Relaxed structures from a DFT study of interstitial B at the coincidence interface of tetragonal WSi2(110) with Si-terminated 3C-SiC(111)

They can include metastable forms and reference structures, such as a clean host or a free molecule. Learned potentials proposed many of the starting structures, and made any amorphous part.

A periodic cell (BC36Si84W24), relaxed in r2SCAN with the first 30 atoms held:
145
Lattice="9.0288 0 0 4.4595 7.8506 0 -0.4558 -0.2653 24.1476" pbc="T T T"
Si -0.055 -0.036 20.827
Si 7.448 2.585 20.827
Si 1.467 2.605 20.884
Si 4.468 2.589 20.877
Si 2.936 5.221 20.877
Si 5.922 5.197 20.877
Si 2.953 -0.04 21.004
Si 5.972 -0.029 20.993
Si 8.93 5.203 21.004
C 8.975 1.719 21.373
C 4.418 4.322 21.438
C 2.96 1.753 21.627
C 5.986 1.76 21.574
C 7.391 4.273 21.568
C 10.493 4.323 21.627
C 5.844 6.931 21.568
C 8.92 6.942 21.581
C 11.993 6.951 21.574
Si 8.912 1.683 23.246
Si 4.374 4.296 23.319
Si 4.36 1.635 23.593
W 6.633 2.965 23.634
Si 11.082 5.598 23.593
W 4.332 6.918 23.634
Si 2.108 0.339 23.692
Si 6.671 0.378 23.738
W 2.113 2.98 23.669
Si 8.842 4.28 23.692
Si 6.616 5.601 23.697
W 8.863 6.909 23.809
Si 1.469 2.593 1.685
Si 5.973 2.605 1.714
Si 3.694 3.888 1.677
Si 8.213 3.867 1.734
Si 3.705 6.503 1.714
Si 5.909 7.826 1.735
W 3.726 1.277 1.792
W 8.245 1.281 1.796
W 5.95 5.201 1.776
W 10.468 5.206 1.791
Si 8.198 6.509 1.799
Si 10.457 7.824 1.796
Si 2.622 0.627 4.005
Si 7.149 0.632 4.004
Si 4.856 1.929 4.003
Si 9.376 1.928 4.011
W 2.597 3.239 4.02
W 7.109 3.239 4.02
Si 4.846 4.548 3.998
Si 9.367 4.549 4.004
Si 7.078 5.845 4.001
Si 11.604 5.85 4.003
W 4.827 7.162 4.023
W 9.343 7.164 4.041
Si 1.499 -0.039 6.266
Si 6.024 -0.032 6.267
W 3.757 1.272 6.276
W 8.271 1.277 6.274
Si 1.495 2.586 6.268
Si 6.007 2.583 6.263
Si 3.721 3.883 6.279
Si 8.247 3.883 6.268
W 5.985 5.194 6.264
W 10.499 5.202 6.274
Si 3.724 6.512 6.273
Si 8.244 6.515 6.275
Si 2.636 0.651 8.539
W 2.622 3.236 8.52
W 7.144 3.229 8.516
Si 4.871 4.538 8.516
Si 9.414 4.549 8.521
Si 7.129 5.856 8.49
W 4.854 7.154 8.505
W 9.39 7.176 8.513
Si 7.165 0.616 8.582
Si 4.892 1.93 8.558
Si 9.407 1.904 8.571
Si 11.633 5.849 8.567
Si 8.139 6.8 10.62
Si 8.353 3.612 10.662
W 6.068 5.211 10.669
Si 1.473 -0.011 10.784
W 8.263 1.19 10.773
W 3.771 1.355 10.796
Si 6.014 2.605 10.836
Si 3.729 3.906 10.767
W 10.499 5.207 10.798
Si 3.78 6.466 10.794
Si 6.032 -0.024 10.997
Si 1.534 2.555 11.107
B 8.308 5.227 11.606
Si 5.899 5.198 13.199
Si -0.115 0.034 13.261
Si 2.987 0.06 13.306
Si 4.358 2.505 13.254
Si 7.434 2.528 13.314
Si 2.806 5.206 13.276
Si 5.937 -0.06 13.37
Si 1.4 2.605 13.458
Si 8.868 5.21 13.484
C 4.362 4.311 13.835
C 5.9 6.979 13.855
C 5.902 1.697 13.956
C 7.357 4.281 13.998
C 11.921 6.94 13.961
C 8.889 6.968 14.027
C 2.897 1.736 14.083
C 8.932 1.721 14.05
C 10.393 4.348 14.062
Si 4.391 4.324 15.774
Si 11.916 6.945 15.848
Si 5.904 6.964 15.8
Si 2.92 1.723 15.925
Si 5.917 1.709 15.854
Si 8.938 1.717 15.911
Si 7.397 4.315 15.874
Si 10.422 4.346 15.924
Si 8.9 6.962 15.901
C 4.405 6.064 16.431
C 1.422 0.832 16.517
C 4.43 0.84 16.544
C 7.424 0.833 16.492
C 2.915 3.476 16.508
C 5.884 3.454 16.469
C 8.918 3.466 16.529
C 7.397 6.075 16.497
C 10.411 6.094 16.535
Si 4.41 6.07 18.332
Si 1.435 0.837 18.39
Si 4.441 0.828 18.428
Si 7.437 0.834 18.37
Si 2.929 3.47 18.377
Si 5.914 3.457 18.351
Si 8.938 3.464 18.398
Si 7.415 6.079 18.404
Si 10.412 6.088 18.423
C -0.075 -0.043 18.961
C 1.437 2.595 19.005
C 4.426 2.575 19.012
C 7.424 2.584 18.964
C 2.902 5.214 19.003
C 5.912 5.199 18.994
C 2.926 -0.03 19.079
C 5.958 -0.026 19.081
C 8.919 5.191 19.077

A periodic cell (BC36Si84W24), relaxed in r2SCAN with the first 30 atoms held:
145
Lattice="9.0288 0 0 4.4595 7.8506 0 -0.4558 -0.2653 24.1476" pbc="T T T"
Si -0.055 -0.036 20.827
Si 7.448 2.585 20.827
Si 1.467 2.605 20.884
Si 4.468 2.589 20.877
Si 2.936 5.221 20.877
Si 5.922 5.197 20.877
Si 2.953 -0.04 21.004
Si 5.972 -0.029 20.993
Si 8.93 5.203 21.004
C 8.975 1.719 21.373
C 4.418 4.322 21.438
C 2.96 1.753 21.627
C 5.986 1.76 21.574
C 7.391 4.273 21.568
C 10.493 4.323 21.627
C 5.844 6.931 21.568
C 8.92 6.942 21.581
C 11.993 6.951 21.574
Si 8.912 1.683 23.246
Si 4.374 4.296 23.319
Si 4.36 1.635 23.593
W 6.633 2.965 23.634
Si 11.082 5.598 23.593
W 4.332 6.918 23.634
Si 2.108 0.339 23.692
Si 6.671 0.378 23.738
W 2.113 2.98 23.669
Si 8.842 4.28 23.692
Si 6.616 5.601 23.697
W 8.863 6.909 23.809
Si 5.949 2.596 1.712
Si 10.473 2.584 1.681
Si 3.67 3.879 1.681
Si 8.19 3.858 1.734
Si 3.68 6.495 1.712
Si 5.884 7.818 1.734
W 3.701 1.267 1.792
W 8.218 1.27 1.8
W 5.924 5.191 1.774
W 10.443 5.197 1.792
Si 8.175 6.501 1.797
Si 10.433 7.815 1.8
Si 2.574 0.607 4
Si 7.1 0.613 4.005
Si 4.81 1.91 4.005
Si 9.328 1.909 4.012
W 2.549 3.219 4.017
W 7.062 3.222 4.019
Si 4.8 4.53 3.994
Si 9.321 4.533 4
Si 7.031 5.828 4.004
Si 11.556 5.832 4.007
W 4.779 7.143 4.023
W 9.294 7.146 4.046
Si 1.429 -0.064 6.274
Si 5.949 -0.064 6.28
W 8.2 1.249 6.273
W 3.68 1.253 6.275
Si 1.421 2.559 6.261
Si 5.941 2.556 6.263
Si 3.65 3.855 6.269
Si 8.18 3.862 6.258
W 5.913 5.169 6.264
W 10.433 5.167 6.278
Si 3.655 6.486 6.267
Si 8.172 6.488 6.286
Si 4.783 1.868 8.52
W 2.511 3.194 8.53
W 7.057 3.197 8.498
Si 4.767 4.505 8.491
Si 7.032 5.816 8.524
Si 11.521 5.84 8.547
W 4.77 7.125 8.509
W 9.282 7.131 8.523
Si 2.56 0.585 8.563
Si 7.093 0.574 8.576
Si 9.319 1.892 8.572
Si 9.294 4.518 8.555
Si 6.126 2.362 10.627
Si 3.443 4.097 10.653
W 5.858 5.118 10.664
Si 1.441 -0.092 10.77
W 3.691 1.249 10.803
W 8.244 1.212 10.771
Si 8.165 3.876 10.809
W 10.338 5.226 10.804
Si 3.66 6.524 10.817
Si 8.112 6.478 10.776
Si 5.939 -0.095 11.022
Si 1.385 2.569 11.052
B 4.747 3.147 11.6
Si 5.96 5.252 13.196
Si -0.053 0.068 13.257
Si 3.062 0.064 13.298
Si 7.538 2.553 13.278
Si 2.876 5.24 13.312
Si 9.067 5.241 13.276
Si 5.982 0.013 13.384
Si 1.505 2.619 13.431
Si 4.51 2.654 13.474
C 7.5 4.354 13.853
C 5.965 7.024 13.855
C 6.019 1.748 14.008
C 9.027 1.751 14.04
C 4.445 4.436 13.978
C 8.961 6.966 13.995
C 11.969 6.99 13.955
C 3.015 1.761 14.058
C 10.489 4.344 14.072
Si 4.455 4.387 15.85
Si 7.485 4.356 15.799
Si 5.958 6.995 15.801
Si 2.994 1.742 15.922
Si 5.998 1.737 15.884
Si 9.006 1.743 15.904
Si 10.485 4.357 15.92
Si 8.957 6.968 15.87
Si 11.966 6.976 15.854
C 1.488 0.862 16.512
C 4.498 0.851 16.534
C 7.494 0.858 16.504
C 2.978 3.494 16.523
C 5.969 3.497 16.456
C 8.972 3.49 16.514
C 4.457 6.12 16.468
C 7.45 6.096 16.475
C 10.463 6.109 16.525
Si 5.961 3.479 18.346
Si 4.478 0.838 18.422
Si 7.477 0.849 18.377
Si 1.474 0.855 18.39
Si 2.964 3.481 18.385
Si 8.968 3.48 18.389
Si 4.442 6.098 18.352
Si 7.448 6.091 18.393
Si 10.444 6.1 18.417
C -0.039 -0.021 18.97
C 1.465 2.61 19.005
C 4.465 2.588 19.004
C 7.457 2.598 18.965
C 2.931 5.227 19.003
C 5.943 5.217 18.995
C 2.959 -0.019 19.073
C 5.991 -0.015 19.079
C 8.947 5.204 19.071

A periodic cell (BC36Si84W24), relaxed in r2SCAN with the first 30 atoms held:
145
Lattice="9.0288 0 0 4.4595 7.8506 0 -0.4558 -0.2653 24.1476" pbc="T T T"
Si -0.055 -0.036 20.827
Si 7.448 2.585 20.827
Si 1.467 2.605 20.884
Si 4.468 2.589 20.877
Si 2.936 5.221 20.877
Si 5.922 5.197 20.877
Si 2.953 -0.04 21.004
Si 5.972 -0.029 20.993
Si 8.93 5.203 21.004
C 8.975 1.719 21.373
C 4.418 4.322 21.438
C 2.96 1.753 21.627
C 5.986 1.76 21.574
C 7.391 4.273 21.568
C 10.493 4.323 21.627
C 5.844 6.931 21.568
C 8.92 6.942 21.581
C 11.993 6.951 21.574
Si 8.912 1.683 23.246
Si 4.374 4.296 23.319
Si 4.36 1.635 23.593
W 6.633 2.965 23.634
Si 11.082 5.598 23.593
W 4.332 6.918 23.634
Si 2.108 0.339 23.692
Si 6.671 0.378 23.738
W 2.113 2.98 23.669
Si 8.842 4.28 23.692
Si 6.616 5.601 23.697
W 8.863 6.909 23.809
Si 1.43 -0.003 1.736
Si 5.954 2.625 1.715
Si 10.479 2.612 1.685
Si 3.676 3.908 1.681
Si 8.194 3.887 1.738
Si 3.685 6.524 1.715
Si 5.979 -0.007 1.801
W 3.709 1.295 1.792
W 8.224 1.3 1.798
W 5.931 5.22 1.775
W 10.449 5.225 1.792
Si 8.18 6.529 1.803
Si 2.585 0.664 4.008
Si 7.108 0.668 4.011
Si 4.822 1.964 4.011
Si 9.338 1.964 4.017
W 2.561 3.275 4.014
W 7.074 3.276 4.023
Si 4.813 4.585 3.998
Si 9.331 4.587 4.009
Si 7.043 5.884 4.007
Si 11.566 5.889 4.01
W 4.791 7.198 4.022
W 9.306 7.202 4.046
Si 1.448 0.016 6.275
Si 5.967 0.018 6.302
W 3.701 1.33 6.274
W 8.216 1.325 6.269
Si 1.439 2.638 6.276
Si 5.954 2.635 6.283
Si 3.674 3.939 6.253
Si 8.191 3.94 6.272
W 5.93 5.255 6.262
W 10.447 5.252 6.274
Si 3.667 6.565 6.276
Si 8.193 6.57 6.289
Si 9.322 1.988 8.548
W 2.55 3.308 8.501
W 7.07 3.292 8.497
Si 4.788 4.599 8.505
Si 7.069 5.914 8.52
W 4.784 7.232 8.506
W 9.312 7.236 8.545
Si 2.589 0.692 8.554
Si 7.101 0.688 8.625
Si 4.821 1.986 8.577
Si 9.316 4.629 8.554
Si 11.563 5.933 8.573
W 5.925 5.231 10.626
Si 10.393 2.895 10.689
Si 5.977 7.691 10.696
W 3.67 1.353 10.804
W 8.231 1.387 10.791
Si 5.949 2.659 10.809
Si 3.678 3.962 10.802
Si 8.14 3.99 10.802
W 10.452 5.303 10.805
Si 8.194 6.563 10.839
Si 3.695 6.579 10.85
Si 5.966 0.089 11.014
B 1.46 1.407 11.829
Si 5.943 5.189 13.168
Si -0.075 0.016 13.299
Si 3.016 0.024 13.326
Si 4.395 2.49 13.289
Si 7.509 2.502 13.292
Si 2.83 5.166 13.263
Si 9.05 5.186 13.294
Si 5.978 -0.045 13.372
Si 1.444 2.423 13.543
C 4.412 4.3 13.829
C 7.478 4.308 13.854
C 5.933 6.949 13.877
C 5.957 1.703 13.959
C 10.46 4.228 14.029
C 8.947 6.919 13.989
C 11.939 6.908 13.956
C 8.925 1.672 14.147
C 2.994 1.676 14.162
Si 4.428 4.309 15.766
Si 7.465 4.315 15.795
Si 5.933 6.942 15.81
Si 11.938 6.92 15.848
Si 5.956 1.694 15.852
Si 10.461 4.291 15.901
Si 8.94 6.926 15.871
Si 2.976 1.687 15.974
Si 8.951 1.684 15.964
C 5.942 3.454 16.43
C 4.43 6.047 16.436
C 1.454 0.809 16.542
C 7.439 0.8 16.521
C 8.946 3.448 16.527
C 2.96 3.452 16.519
C 10.44 6.047 16.516
C 7.433 6.055 16.48
C 4.484 0.801 16.558
Si 5.944 3.453 18.329
Si 4.426 6.059 18.332
Si 1.456 0.822 18.403
Si 4.469 0.807 18.432
Si 7.448 0.815 18.383
Si 2.953 3.458 18.38
Si 8.954 3.456 18.394
Si 7.437 6.065 18.393
Si 10.43 6.066 18.412
C -0.059 -0.055 18.97
C 1.455 2.586 19.008
C 4.454 2.564 19.005
C 7.44 2.573 18.965
C 2.919 5.202 19.006
C 5.93 5.191 18.991
C 2.947 -0.044 19.083
C 5.976 -0.049 19.092
C 8.934 5.179 19.078

A periodic cell (BC36Si84W24), relaxed in r2SCAN with the first 30 atoms held:
145
Lattice="9.0288 0 0 4.4595 7.8506 0 -0.4558 -0.2653 24.1476" pbc="T T T"
Si -0.055 -0.036 20.827
Si 7.448 2.585 20.827
Si 1.467 2.605 20.884
Si 4.468 2.589 20.877
Si 2.936 5.221 20.877
Si 5.922 5.197 20.877
Si 2.953 -0.04 21.004
Si 5.972 -0.029 20.993
Si 8.93 5.203 21.004
C 8.975 1.719 21.373
C 4.418 4.322 21.438
C 2.96 1.753 21.627
C 5.986 1.76 21.574
C 7.391 4.273 21.568
C 10.493 4.323 21.627
C 5.844 6.931 21.568
C 8.92 6.942 21.581
C 11.993 6.951 21.574
Si 8.912 1.683 23.246
Si 4.374 4.296 23.319
Si 4.36 1.635 23.593
W 6.633 2.965 23.634
Si 11.082 5.598 23.593
W 4.332 6.918 23.634
Si 2.108 0.339 23.692
Si 6.671 0.378 23.738
W 2.113 2.98 23.669
Si 8.842 4.28 23.692
Si 6.616 5.601 23.697
W 8.863 6.909 23.809
Si 1.455 2.598 1.682
Si 5.96 2.611 1.711
Si 3.68 3.893 1.678
Si 8.197 3.873 1.735
Si 3.689 6.508 1.713
Si 5.892 7.83 1.734
W 3.711 1.281 1.795
W 8.228 1.285 1.802
W 5.935 5.205 1.782
W 10.454 5.21 1.798
Si 8.185 6.514 1.799
Si 10.441 7.826 1.796
Si 2.594 0.634 3.999
Si 7.116 0.638 3.994
Si 4.832 1.937 3.997
Si 9.346 1.936 4.007
W 2.572 3.246 4.025
W 7.082 3.248 4.032
Si 4.82 4.558 4.002
Si 9.343 4.559 4.005
Si 7.047 5.853 4.005
Si 11.575 5.858 4.015
W 4.796 7.168 4.031
W 9.314 7.173 4.053
Si 1.449 -0.032 6.254
Si 5.983 -0.027 6.287
W 3.717 1.284 6.279
W 8.226 1.287 6.273
Si 1.462 2.603 6.252
Si 5.966 2.597 6.273
Si 3.678 3.887 6.283
Si 8.197 3.909 6.266
W 5.941 5.21 6.287
W 10.462 5.212 6.296
Si 3.685 6.53 6.298
Si 8.211 6.516 6.28
Si 2.707 0.527 8.427
Si 9.236 2.039 8.419
W 2.546 3.219 8.538
W 7.074 3.245 8.53
Si 4.792 4.568 8.514
Si 7.076 5.855 8.538
W 4.823 7.203 8.545
Si 7.118 0.631 8.63
Si 4.843 1.932 8.57
Si 9.348 4.576 8.586
Si 11.585 5.847 8.57
W 9.345 7.183 8.557
B 1.474 1.33 9.813
W 5.94 5.2 10.645
W 3.65 1.299 10.803
W 8.29 1.292 10.786
Si 5.974 2.616 10.832
Si 3.686 3.905 10.791
Si 8.194 3.919 10.801
W 10.463 5.228 10.815
Si 3.672 6.484 10.796
Si 8.209 6.498 10.795
Si 5.981 0 11.026
Si 5.909 7.639 11.148
Si 1.478 2.771 11.291
Si 5.939 5.194 13.172
Si -0.078 0.039 13.309
Si 3.01 0.054 13.327
Si 4.388 2.505 13.27
Si 7.497 2.524 13.277
Si 2.827 5.202 13.274
Si 9.047 5.222 13.295
Si 5.975 -0.024 13.362
Si 1.436 2.582 13.554
C 4.403 4.314 13.828
C 5.951 1.724 13.949
C 7.48 4.325 13.852
C 5.929 6.96 13.886
C 11.943 6.945 13.954
C 8.936 6.957 13.98
C 2.947 1.718 14.117
C 8.955 1.711 14.095
C 10.456 4.333 14.109
Si 5.953 1.717 15.845
Si 4.423 4.325 15.768
Si 7.464 4.333 15.797
Si 11.938 6.947 15.85
Si 5.93 6.959 15.819
Si 8.959 1.712 15.94
Si 10.458 4.343 15.944
Si 8.934 6.953 15.87
Si 2.96 1.715 15.95
C 5.94 3.473 16.426
C 4.426 6.064 16.434
C 1.45 0.83 16.53
C 4.471 0.832 16.538
C 7.444 0.831 16.503
C 2.955 3.472 16.521
C 8.945 3.468 16.528
C 7.432 6.073 16.477
C 10.436 6.094 16.535
Si 5.942 3.465 18.329
Si 4.423 6.071 18.334
Si 1.453 0.837 18.398
Si 4.464 0.825 18.424
Si 7.45 0.833 18.376
Si 2.952 3.469 18.383
Si 8.951 3.467 18.396
Si 7.436 6.077 18.395
Si 10.427 6.09 18.423
C -0.061 -0.043 18.963
C 1.453 2.597 19.005
C 4.452 2.577 19.002
C 7.439 2.585 18.962
C 2.916 5.214 19.004
C 5.929 5.202 18.988
C 2.945 -0.031 19.075
C 5.974 -0.027 19.087
C 8.934 5.192 19.076

A periodic cell (BC36Si84W24), relaxed in r2SCAN with the first 30 atoms held:
145
Lattice="9.0288 0 0 4.4595 7.8506 0 -0.4558 -0.2653 24.1476" pbc="T T T"
Si -0.055 -0.036 20.827
Si 7.448 2.585 20.827
Si 1.467 2.605 20.884
Si 4.468 2.589 20.877
Si 2.936 5.221 20.877
Si 5.922 5.197 20.877
Si 2.953 -0.04 21.004
Si 5.972 -0.029 20.993
Si 8.93 5.203 21.004
C 8.975 1.719 21.373
C 4.418 4.322 21.438
C 2.96 1.753 21.627
C 5.986 1.76 21.574
C 7.391 4.273 21.568
C 10.493 4.323 21.627
C 5.844 6.931 21.568
C 8.92 6.942 21.581
C 11.993 6.951 21.574
Si 8.912 1.683 23.246
Si 4.374 4.296 23.319
Si 4.36 1.635 23.593
W 6.633 2.965 23.634
Si 11.082 5.598 23.593
W 4.332 6.918 23.634
Si 2.108 0.339 23.692
Si 6.671 0.378 23.738
W 2.113 2.98 23.669
Si 8.842 4.28 23.692
Si 6.616 5.601 23.697
W 8.863 6.909 23.809
Si 5.957 2.609 1.712
Si 10.48 2.598 1.68
Si 3.676 3.891 1.679
Si 8.195 3.872 1.735
Si 3.686 6.507 1.713
Si 5.889 7.829 1.732
W 3.708 1.28 1.794
W 8.224 1.284 1.802
W 5.931 5.204 1.781
W 10.449 5.208 1.798
Si 8.181 6.513 1.797
Si 10.437 7.827 1.797
Si 2.583 0.632 3.993
Si 7.113 0.639 4.002
Si 4.821 1.936 4
Si 9.344 1.937 3.999
W 2.562 3.244 4.029
W 7.078 3.247 4.03
Si 4.815 4.556 3.997
Si 9.332 4.557 4.012
Si 7.042 5.851 4.007
Si 11.565 5.855 4.007
W 4.791 7.168 4.032
W 9.305 7.171 4.05
Si 1.452 -0.03 6.271
Si 5.961 -0.033 6.264
W 3.699 1.286 6.277
W 8.224 1.285 6.275
Si 1.438 2.598 6.271
Si 5.969 2.6 6.253
Si 3.66 3.901 6.272
Si 8.192 3.89 6.295
W 5.934 5.207 6.286
W 10.446 5.206 6.297
Si 3.679 6.511 6.267
Si 8.195 6.529 6.291
Si 7.224 0.534 8.431
Si 4.703 2.039 8.418
Si 4.795 4.567 8.525
Si 7.085 5.852 8.521
W 4.805 7.173 8.528
W 9.338 7.204 8.538
Si 2.578 0.632 8.567
Si 9.34 1.942 8.619
W 2.534 3.239 8.554
W 7.05 3.216 8.551
Si 9.322 4.575 8.566
Si 11.558 5.845 8.589
B 5.948 1.278 9.802
W 5.939 5.228 10.642
Si 1.458 -0.021 10.801
W 3.775 1.254 10.801
W 8.148 1.263 10.772
Si 3.642 3.898 10.788
Si 8.235 3.93 10.78
W 10.442 5.199 10.818
Si 3.71 6.495 10.824
Si 8.16 6.5 10.806
Si 1.441 2.558 11.125
Si 5.983 2.814 11.128
Si 10.407 7.644 11.203
Si 5.95 5.225 13.172
Si -0.076 0.034 13.274
Si 3.034 0.056 13.29
Si 4.428 2.518 13.309
Si 7.481 2.531 13.316
Si 2.845 5.192 13.278
Si 9.045 5.212 13.299
Si 5.985 -0.015 13.47
Si 1.449 2.592 13.457
C 4.427 4.325 13.844
C 7.476 4.332 13.866
C 5.941 6.99 13.854
C 5.961 1.725 14.028
C 8.934 6.946 14.001
C 11.964 6.935 13.974
C 2.952 1.727 14.079
C 8.974 1.717 14.055
C 10.464 4.321 14.085
Si 4.436 4.331 15.779
Si 7.464 4.336 15.806
Si 5.938 6.968 15.798
Si 2.963 1.72 15.927
Si 5.96 1.719 15.894
Si 8.971 1.717 15.916
Si 10.465 4.337 15.927
Si 8.933 6.947 15.882
Si 11.953 6.941 15.863
C 5.946 3.478 16.449
C 4.443 6.067 16.439
C 1.458 0.836 16.516
C 4.467 0.831 16.543
C 7.463 0.83 16.507
C 2.962 3.473 16.512
C 8.951 3.469 16.518
C 7.429 6.075 16.481
C 10.443 6.088 16.533
Si 5.946 3.468 18.342
Si 4.432 6.072 18.337
Si 1.458 0.84 18.39
Si 4.463 0.825 18.427
Si 7.461 0.833 18.379
Si 2.955 3.469 18.378
Si 8.956 3.467 18.391
Si 7.436 6.079 18.397
Si 10.432 6.088 18.422
C -0.053 -0.042 18.964
C 1.456 2.598 19.002
C 4.454 2.577 19.004
C 7.444 2.586 18.963
C 2.921 5.214 19.002
C 5.933 5.203 18.995
C 2.945 -0.03 19.076
C 5.978 -0.027 19.082
C 8.937 5.192 19.073

A periodic cell (BC36Si84W24), relaxed in r2SCAN with the first 30 atoms held:
145
Lattice="9.0288 0 0 4.4595 7.8506 0 -0.4558 -0.2653 24.1476" pbc="T T T"
Si -0.055 -0.036 20.827
Si 7.448 2.585 20.827
Si 1.467 2.605 20.884
Si 4.468 2.589 20.877
Si 2.936 5.221 20.877
Si 5.922 5.197 20.877
Si 2.953 -0.04 21.004
Si 5.972 -0.029 20.993
Si 8.93 5.203 21.004
C 8.975 1.719 21.373
C 4.418 4.322 21.438
C 2.96 1.753 21.627
C 5.986 1.76 21.574
C 7.391 4.273 21.568
C 10.493 4.323 21.627
C 5.844 6.931 21.568
C 8.92 6.942 21.581
C 11.993 6.951 21.574
Si 8.912 1.683 23.246
Si 4.374 4.296 23.319
Si 4.36 1.635 23.593
W 6.633 2.965 23.634
Si 11.082 5.598 23.593
W 4.332 6.918 23.634
Si 2.108 0.339 23.692
Si 6.671 0.378 23.738
W 2.113 2.98 23.669
Si 8.842 4.28 23.692
Si 6.616 5.601 23.697
W 8.863 6.909 23.809
Si 5.949 2.604 1.71
Si 10.473 2.591 1.678
Si 3.671 3.887 1.678
Si 8.189 3.866 1.733
Si 3.68 6.503 1.71
Si 5.884 7.826 1.732
W 3.702 1.275 1.789
W 8.217 1.278 1.795
W 5.925 5.199 1.769
W 10.443 5.204 1.789
Si 8.175 6.509 1.796
Si 10.433 7.823 1.797
Si 2.575 0.623 4.001
Si 7.096 0.626 3.998
Si 4.811 1.924 4.006
Si 9.326 1.924 4.005
W 2.549 3.235 4.006
W 7.062 3.237 4.017
Si 4.802 4.546 3.987
Si 9.32 4.547 4.001
Si 7.034 5.845 3.995
Si 11.555 5.848 4.006
W 4.779 7.157 4.017
W 9.295 7.161 4.038
Si 1.421 2.579 6.246
Si 3.656 3.879 6.239
Si 1.431 -0.045 6.265
Si 5.948 -0.042 6.289
W 3.686 1.268 6.27
W 8.193 1.265 6.254
Si 5.94 2.576 6.271
Si 8.174 3.883 6.265
W 5.92 5.197 6.251
W 10.43 5.195 6.27
Si 3.651 6.509 6.271
Si 8.176 6.51 6.276
Si 4.8 4.545 8.447
Si 9.279 1.897 8.487
W 2.527 3.222 8.475
W 7.051 3.225 8.507
Si 7.054 5.857 8.519
W 4.764 7.155 8.506
W 9.291 7.159 8.542
Si 2.56 0.614 8.551
Si 7.07 0.611 8.602
Si 4.798 1.909 8.572
Si 9.304 4.539 8.551
Si 11.536 5.845 8.572
Si 10.31 2.497 10.625
Si 3.756 3.938 10.603
W 5.926 5.201 10.621
Si 1.421 -0.083 10.809
W 3.639 1.33 10.826
W 8.182 1.259 10.759
Si 5.939 2.597 10.829
Si 8.136 3.894 10.81
W 10.46 5.124 10.825
Si 3.668 6.499 10.829
Si 8.166 6.505 10.81
Si 5.921 -0.058 11.01
B 2.475 3.192 11.928
Si 5.962 5.221 13.165
Si -0.042 0.054 13.265
Si 3.045 0.07 13.325
Si 4.404 2.526 13.316
Si 7.532 2.552 13.264
Si 2.85 5.197 13.316
Si 9.072 5.228 13.325
Si 5.998 -0.014 13.367
Si 1.587 2.675 13.589
C 5.993 1.738 13.948
C 4.44 4.335 13.855
C 7.496 4.342 13.856
C 5.956 6.989 13.857
C 11.978 6.968 13.948
C 9.049 1.763 14.003
C 8.964 6.968 13.994
C 3.01 1.696 14.194
C 10.468 4.395 14.194
Si 5.981 1.729 15.847
Si 4.447 4.339 15.786
Si 7.482 4.346 15.798
Si 5.952 6.975 15.798
Si 11.964 6.962 15.846
Si 9.007 1.738 15.893
Si 8.96 6.966 15.879
Si 2.996 1.714 15.996
Si 10.477 4.373 15.996
C 5.962 3.482 16.435
C 4.45 6.08 16.435
C 1.469 0.839 16.532
C 7.489 0.854 16.477
C 2.979 3.484 16.543
C 8.962 3.478 16.532
C 7.45 6.087 16.475
C 4.511 0.839 16.565
C 10.464 6.124 16.565
Si 5.955 3.471 18.333
Si 4.437 6.079 18.333
Si 1.463 0.843 18.398
Si 4.485 0.83 18.436
Si 7.473 0.845 18.363
Si 2.967 3.478 18.396
Si 8.962 3.471 18.398
Si 7.447 6.085 18.392
Si 10.444 6.105 18.436
C -0.049 -0.037 18.965
C 1.463 2.603 19.009
C 4.466 2.583 19.011
C 7.45 2.591 18.965
C 2.929 5.223 19.011
C 5.94 5.208 18.989
C 2.957 -0.025 19.077
C 5.996 -0.015 19.095
C 8.946 5.199 19.077
